Relaxed structures from a DFT study of one Ni atom on free-standing pristine monolayer 1T-TiS2

They can include metastable forms and reference structures, such as a clean host or a free molecule. Learned potentials proposed many of the starting structures, and made any amorphous part.

A slab (NiS32Ti16, net moment 2 μB), relaxed in r2SCAN+rVV10:
49
Lattice="13.645 0 0 -6.8225 11.8169 0 0 0 17" pbc="T T F"
S 0.835 2.456 6.897
S 4.256 2.459 6.871
S 7.68 2.456 6.872
S 11.1 2.461 6.899
S -0.853 5.418 6.888
S 2.548 5.419 6.877
S 5.969 5.426 6.87
S 9.386 5.418 6.877
S -2.562 8.369 6.888
S 0.853 8.374 6.888
S 4.256 8.385 6.897
S 7.679 8.386 6.897
S -4.273 11.316 6.896
S -0.855 11.315 6.877
S 2.57 11.317 6.898
S 5.967 11.323 6.923
Ti -0.85 1.506 8.323
Ti 2.551 1.474 8.267
Ti 5.971 1.483 8.28
Ti 9.373 1.471 8.267
Ti 0.861 4.45 8.293
Ti 4.255 4.423 8.279
Ti 7.677 4.439 8.28
Ti 11.071 4.433 8.295
Ti -4.261 7.384 8.293
Ti -0.86 7.383 8.28
Ti 2.561 7.384 8.294
Ti 5.964 7.377 8.263
Ti -5.959 10.328 8.325
Ti 0.836 10.338 8.293
Ti 4.248 10.337 8.328
Ti -2.55 10.353 8.295
S 4.277 0.493 9.686
S 7.658 0.497 9.686
S 5.966 3.446 9.681
S -0.856 3.458 9.716
S 2.568 3.462 9.686
S 9.37 3.464 9.687
S -2.558 6.405 9.7
S 0.849 6.399 9.699
S 4.259 6.388 9.684
S 7.677 6.386 9.685
S -4.256 9.347 9.715
S 2.545 9.346 9.716
S -0.852 9.356 9.699
S 0.944 0.546 9.775
S 10.991 0.543 9.775
S 5.972 9.255 9.773
Ni 5.968 11.33 10.13

A slab (NiS32Ti16, net moment 2 μB), relaxed in r2SCAN+rVV10:
49
Lattice="13.645 0 0 -6.8225 11.8169 0 0 0 17" pbc="T T F"
S 7.674 8.323 6.75
S 0.85 2.458 6.786
S 4.274 2.466 6.796
S 7.671 2.461 6.809
S 11.074 2.468 6.797
S -0.856 5.417 6.772
S 2.559 5.412 6.772
S 5.973 5.405 6.796
S 9.374 5.402 6.796
S -2.561 8.371 6.784
S 0.851 8.378 6.771
S 4.262 8.369 6.784
S -0.848 11.334 6.796
S 2.55 11.338 6.795
S 5.926 11.349 6.752
S -4.224 11.35 6.755
Ti 7.668 10.334 7.922
Ti -0.854 1.517 8.204
Ti 2.554 1.504 8.201
Ti 5.975 1.482 8.218
Ti 9.375 1.474 8.212
Ti 4.261 4.419 8.188
Ti 7.675 4.437 8.218
Ti 11.074 4.424 8.189
Ti 0.853 4.453 8.172
Ti -4.236 7.372 8.197
Ti -0.849 7.378 8.172
Ti 2.554 7.389 8.171
Ti 5.94 7.359 8.198
Ti -2.533 10.335 8.204
Ti 0.844 10.341 8.185
Ti 4.236 10.337 8.2
S 4.248 0.484 9.598
S 7.674 0.489 9.616
S 11.095 0.484 9.597
S 0.851 0.566 9.631
S 5.961 3.449 9.617
S -0.85 3.467 9.597
S 2.553 3.469 9.597
S 9.385 3.452 9.617
S -2.54 6.401 9.595
S 0.85 6.4 9.586
S 4.244 6.4 9.594
S 7.672 6.415 9.596
S -4.208 9.318 9.626
S -0.838 9.343 9.596
S 2.542 9.339 9.593
S 5.912 9.327 9.621
Ni -5.968 10.344 10.25

A slab (NiS32Ti16, net moment 2 μB), relaxed in r2SCAN+rVV10:
49
Lattice="13.645 0 0 -6.8225 11.8169 0 0 0 17" pbc="T T F"
S 11.078 2.466 6.75
S 6.003 11.257 6.749
S 4.305 2.446 6.794
S 0.928 2.468 6.753
S 7.7 2.458 6.793
S -0.824 5.394 6.785
S 2.603 5.4 6.793
S 5.997 5.396 6.805
S 9.402 5.404 6.795
S 0.889 8.345 6.772
S 4.302 8.342 6.793
S 7.706 8.334 6.794
S -2.526 8.353 6.772
S -4.234 11.305 6.784
S -0.818 11.31 6.772
S 2.589 11.304 6.784
Ti -0.829 1.455 7.924
Ti 2.624 1.449 8.203
Ti 5.987 1.462 8.185
Ti 9.389 1.45 8.195
Ti 0.892 4.428 8.2
Ti 4.307 4.428 8.215
Ti 7.711 4.398 8.213
Ti -2.525 4.457 8.199
Ti -0.821 7.379 8.172
Ti 2.577 7.359 8.184
Ti 5.999 7.367 8.213
Ti 9.389 7.361 8.191
Ti -5.903 10.312 8.195
Ti -2.511 10.301 8.171
Ti 0.886 10.331 8.174
Ti 4.28 10.288 8.198
S 0.945 0.431 9.628
S 11.066 0.448 9.618
S 4.314 0.464 9.597
S 7.696 0.456 9.593
S 2.577 3.42 9.596
S 6.003 3.424 9.614
S 9.421 3.42 9.596
S -0.821 3.498 9.627
S -2.52 6.398 9.596
S 0.883 6.404 9.596
S 4.293 6.38 9.614
S 7.713 6.389 9.615
S -4.212 9.334 9.595
S -0.823 9.335 9.587
S 2.574 9.332 9.594
S 5.998 9.348 9.595
Ni -0.812 1.46 10.251

A slab (NiS32Ti16, net moment 2 μB), relaxed in r2SCAN+rVV10:
49
Lattice="13.645 0 0 -6.8225 11.8169 0 0 0 17" pbc="T T F"
S 4.246 2.453 7.044
S 7.69 2.452 7.045
S -0.853 5.418 7.041
S 2.551 5.419 7.029
S 5.97 5.439 7.046
S 9.383 5.419 7.03
S -2.56 8.369 7.04
S 0.851 8.374 7.041
S -0.855 11.318 7.03
S 0.871 2.489 7.065
S 11.065 2.493 7.066
S 4.246 8.339 7.067
S 7.688 8.34 7.065
S -4.23 11.327 7.067
S 2.524 11.331 7.066
S 5.968 11.325 7.311
Ti 5.974 1.502 8.421
Ti -0.85 1.69 8.438
Ti 4.275 4.416 8.42
Ti 7.656 4.427 8.424
Ti -0.858 7.386 8.4
Ti -5.795 10.231 8.438
Ti 4.081 10.241 8.439
Ti 2.554 1.478 8.548
Ti 9.377 1.475 8.548
Ti 0.873 4.476 8.457
Ti 11.058 4.463 8.459
Ti -4.24 7.352 8.457
Ti 2.543 7.355 8.459
Ti 5.967 7.382 8.55
Ti 0.804 10.339 8.459
Ti -2.521 10.352 8.461
Ni 5.968 11.329 9.578
S 5.966 3.446 9.846
S 4.306 0.483 9.866
S 7.627 0.486 9.867
S -0.857 3.513 9.908
S 2.574 3.492 9.866
S 9.365 3.492 9.867
S -2.543 6.413 9.865
S 0.833 6.409 9.864
S 4.232 6.368 9.866
S 7.703 6.366 9.866
S -4.209 9.322 9.907
S -0.852 9.337 9.865
S 2.5 9.322 9.908
S 0.969 0.567 9.969
S 10.961 0.559 9.97
S 5.972 9.22 9.968

A slab (NiS32Ti16, net moment 2 μB), relaxed in r2SCAN+rVV10:
49
Lattice="13.645 0 0 -6.8225 11.8169 0 0 0 17" pbc="T T F"
Ni -5.97 10.346 6.749
S 0.85 2.446 7.402
S 4.284 2.47 7.403
S 7.672 2.462 7.415
S 11.066 2.471 7.404
S -0.858 5.415 7.384
S 2.561 5.412 7.383
S 5.976 5.399 7.406
S 9.372 5.396 7.407
S 7.675 8.308 7.378
S -2.574 8.376 7.402
S 0.853 8.379 7.383
S 4.274 8.376 7.403
S -0.839 11.34 7.404
S 2.545 11.342 7.405
S -4.202 11.361 7.368
S 5.905 11.355 7.374
Ti 2.578 1.492 8.796
Ti 5.983 1.487 8.832
Ti 9.368 1.479 8.824
Ti 12.772 1.502 8.798
Ti 0.852 4.444 8.784
Ti 4.25 4.427 8.809
Ti 7.676 4.427 8.833
Ti 11.086 4.43 8.814
Ti 5.957 7.349 8.8
Ti -0.858 7.382 8.784
Ti 2.56 7.393 8.784
Ti 9.386 7.36 8.8
Ti 0.846 10.328 8.811
Ti -2.529 10.36 8.796
Ti 4.235 10.361 8.804
Ti 7.668 10.333 9.076
S 0.852 0.542 10.244
S 4.259 0.49 10.214
S 7.675 0.491 10.228
S 11.084 0.492 10.216
S 5.962 3.448 10.229
S -0.852 3.457 10.204
S 2.554 3.46 10.203
S 9.385 3.45 10.23
S -2.546 6.402 10.205
S 0.849 6.399 10.191
S 4.25 6.4 10.204
S 7.672 6.402 10.216
S -4.225 9.332 10.247
S -0.845 9.349 10.203
S 2.546 9.344 10.204
S 5.926 9.332 10.251
